Relaxed crystal structures

RbKSnO3 (C2/c), relaxed in r2SCAN:
{"group": "C2/c", "cell": {"a": 6.32, "b": 12.504, "c": 5.763, "beta": 100.46}, "sites": [["Rb", "4e", 0, 0.2522, 0.25], ["K", "4e", 0, 0.5886, 0.25], ["Sn", "4e", 0, 0.9475, 0.25], ["O", "4e", 0, 0.7923, 0.25], ["O", "8f", 0.2004, 0.0347, 0.4948]]}

Rb2O2 (P-62m), relaxed in r2SCAN:
{"group": "P-62m", "cell": {"a": 7.385, "c": 5.337}, "sites": [["Rb", "3f", 0.2916, 0, 0], ["Rb", "3g", 0.6318, 0, 0.5], ["O", "2e", 0, 0, 0.3584], ["O", "4h", "1/3", "2/3", 0.143]]}
